Relaxed surfaces of InIrO4 (P21/c)

Miller indices refer to the conventional cell with roughly a = 5.7 Å, b = 4.7 Å, c = 5.6 Å, beta = 108.4°. A slab's termination, or an adsorbate's site, needn't be the most stable one. Unless it was free, the lattice is the bulk crystal's, which may come from another functional.

A (11-1) slab (12 In, 12 Ir and 48 O atoms), relaxed in r2SCAN:
72
Lattice="7.2583 0 0 -1.6297 11.8563 0 0 0 23.566" pbc="T T F"
O 5.125 3.092 7.185
O 0.681 9.021 7.185
O 6.115 5.752 7.299
O 1.671 11.68 7.299
O 6.034 0.338 8.19
O 1.59 6.266 8.19
O 2.388 2.461 8.324
O 5.202 8.389 8.324
O 0.192 3.587 8.389
Ir 5.621 4.358 8.397
O 3.814 5.16 8.43
O 3.006 9.515 8.389
Ir 1.177 10.286 8.397
O -0.63 11.088 8.43
In 0.569 1.395 8.532
In 4.223 1.406 8.481
In -0.221 7.335 8.481
In 3.384 7.323 8.532
Ir 1.998 4.376 8.58
Ir 4.812 10.304 8.58
O 5.054 2.961 9.682
O 0.609 8.889 9.682
O 6.252 5.708 9.84
O 1.808 11.636 9.84
O 2.019 4.478 10.436
O 4.833 10.406 10.436
O 0.34 1.381 10.586
O 3.155 7.309 10.586
O 3.019 1.822 11.596
O 5.833 7.75 11.596
O 5.269 0.655 11.774
In 1.215 2.869 11.783
In 4.844 2.869 11.783
O 4.419 5.083 11.792
Ir 2.622 5.833 11.783
Ir 6.251 5.833 11.783
O 0.825 6.583 11.774
In 0.4 8.797 11.783
In 4.029 8.797 11.783
O -0.025 11.011 11.792
Ir 1.807 11.761 11.783
Ir 5.436 11.761 11.783
O 6.669 3.916 11.97
O 2.225 9.844 11.97
O 2.09 4.357 12.98
O 4.904 10.285 12.98
O 0.411 1.26 13.13
O 3.226 7.188 13.13
O 3.436 0.03 13.726
O 6.251 5.958 13.726
O 4.635 2.777 13.884
O 0.191 8.705 13.884
Ir 0.433 1.362 14.986
In 1.861 4.343 15.034
Ir 3.247 7.29 14.986
In 4.675 10.271 15.034
O 5.874 0.578 15.136
In 5.465 4.331 15.085
O 1.43 6.506 15.136
In 1.022 10.26 15.085
Ir 4.067 1.38 15.169
O 2.239 2.151 15.177
O 0.042 3.277 15.242
Ir -0.377 7.308 15.169
O 5.053 8.079 15.177
O 2.857 9.205 15.242
O 3.654 5.4 15.376
O -0.79 11.328 15.376
O 6.387 5.914 16.267
O 1.943 11.842 16.267
O 4.563 2.645 16.381
O 0.119 8.574 16.381

A (11-1) slab with H2O added as an adsorbate (2 H, 12 In, 12 Ir and 49 O atoms, net moment 0.8 μB), relaxed in r2SCAN with the first 46 atoms held:
75
Lattice="7.2583 0 0 -1.6297 11.8563 0 0 0 23.566" pbc="T T F"
O 5.125 3.092 5.935
O 0.681 9.021 5.935
O 6.115 5.752 6.049
O 1.671 11.68 6.049
O 6.034 0.338 6.94
O 1.59 6.266 6.94
O 2.388 2.461 7.074
O 0.192 3.587 7.139
Ir 5.621 4.358 7.147
O 5.202 8.389 7.074
O 3.006 9.515 7.139
Ir 1.177 10.286 7.147
In 4.223 1.406 7.231
O 3.814 5.16 7.18
In -0.221 7.335 7.231
O -0.63 11.088 7.18
In 0.569 1.395 7.282
Ir 1.998 4.376 7.33
In 3.384 7.323 7.282
Ir 4.812 10.304 7.33
O 5.054 2.961 8.432
O 0.609 8.889 8.432
O 6.252 5.708 8.59
O 1.808 11.636 8.59
O 2.019 4.478 9.186
O 4.833 10.406 9.186
O 0.34 1.381 9.336
O 3.155 7.309 9.336
O 3.019 1.822 10.346
O 5.833 7.75 10.346
O 5.269 0.655 10.524
In 1.215 2.869 10.533
In 4.844 2.869 10.533
O 4.419 5.083 10.542
Ir 2.622 5.833 10.533
Ir 6.251 5.833 10.533
O 0.825 6.583 10.524
In 0.4 8.797 10.533
In 4.029 8.797 10.533
O -0.025 11.011 10.542
Ir 1.807 11.761 10.533
Ir 5.436 11.761 10.533
O 6.669 3.916 10.72
O 2.225 9.844 10.72
O 2.09 4.357 11.73
O 4.904 10.285 11.73
O 0.394 1.265 11.88
O 3.238 7.161 11.886
O 3.421 0.036 12.472
O 6.212 5.915 12.475
O 4.626 2.755 12.636
O 0.114 8.687 12.651
Ir 0.41 1.345 13.736
O 2.828 9.231 13.742
In 1.828 4.33 13.782
O 1.391 6.478 13.809
Ir 3.198 7.271 13.84
In 1.005 10.254 13.825
In 4.647 10.254 13.767
O 5.857 0.567 13.895
Ir 4.046 1.367 13.919
O 2.215 2.135 13.923
In 5.431 4.308 13.863
Ir -0.423 7.265 13.863
O 0.016 3.262 14.01
O 5.022 8.077 13.962
O 3.623 5.355 14.063
O -0.81 11.308 14.117
O 6.344 5.934 15.021
O 1.925 11.828 15.018
O 4.538 2.626 15.141
O 0.22 8.609 15.22
H 0.975 8.214 15.693
O 2.978 7.421 15.755
H 3.763 7.825 16.147

A (11-1) slab with H2O added as an adsorbate (2 H, 12 In, 12 Ir and 49 O atoms, net moment 0.2 μB), relaxed in r2SCAN with the first 46 atoms held:
75
Lattice="7.2583 0 0 -1.6297 11.8563 0 0 0 23.566" pbc="T T F"
O 5.125 3.092 5.935
O 0.681 9.021 5.935
O 6.115 5.752 6.049
O 1.671 11.68 6.049
O 6.034 0.338 6.94
O 1.59 6.266 6.94
O 2.388 2.461 7.074
O 0.192 3.587 7.139
Ir 5.621 4.358 7.147
O 5.202 8.389 7.074
O 3.006 9.515 7.139
Ir 1.177 10.286 7.147
In 4.223 1.406 7.231
O 3.814 5.16 7.18
In -0.221 7.335 7.231
O -0.63 11.088 7.18
In 0.569 1.395 7.282
Ir 1.998 4.376 7.33
In 3.384 7.323 7.282
Ir 4.812 10.304 7.33
O 5.054 2.961 8.432
O 0.609 8.889 8.432
O 6.252 5.708 8.59
O 1.808 11.636 8.59
O 2.019 4.478 9.186
O 4.833 10.406 9.186
O 0.34 1.381 9.336
O 3.155 7.309 9.336
O 3.019 1.822 10.346
O 5.833 7.75 10.346
O 5.269 0.655 10.524
In 1.215 2.869 10.533
In 4.844 2.869 10.533
O 4.419 5.083 10.542
Ir 2.622 5.833 10.533
Ir 6.251 5.833 10.533
O 0.825 6.583 10.524
In 0.4 8.797 10.533
In 4.029 8.797 10.533
O -0.025 11.011 10.542
Ir 1.807 11.761 10.533
Ir 5.436 11.761 10.533
O 6.669 3.916 10.72
O 2.225 9.844 10.72
O 2.09 4.357 11.73
O 4.904 10.285 11.73
O 0.417 1.254 11.868
O 3.243 7.183 11.864
O 3.434 0.03 12.478
O 6.25 5.981 12.472
O 4.611 2.775 12.628
O 0.168 8.732 12.637
Ir 0.428 1.351 13.718
Ir 3.271 7.311 13.716
In 1.879 4.335 13.84
In 5.472 4.338 13.808
O 1.442 6.527 13.789
In 1.031 10.268 13.842
In 4.692 10.269 13.787
O 5.874 0.58 13.877
Ir 4.063 1.382 13.917
O 2.231 2.14 13.925
O 0.026 3.261 13.865
Ir -0.347 7.306 13.902
O 5.073 8.073 13.976
O 2.869 9.215 13.989
O 3.685 5.42 14.101
O -0.784 11.326 14.154
O -0.799 5.869 15.027
O 1.956 11.842 15.022
O 4.561 2.652 15.126
O 0.171 8.547 15.132
H 0.474 5.173 15.883
O 1.304 4.641 16.04
H 1.91 5.209 16.527
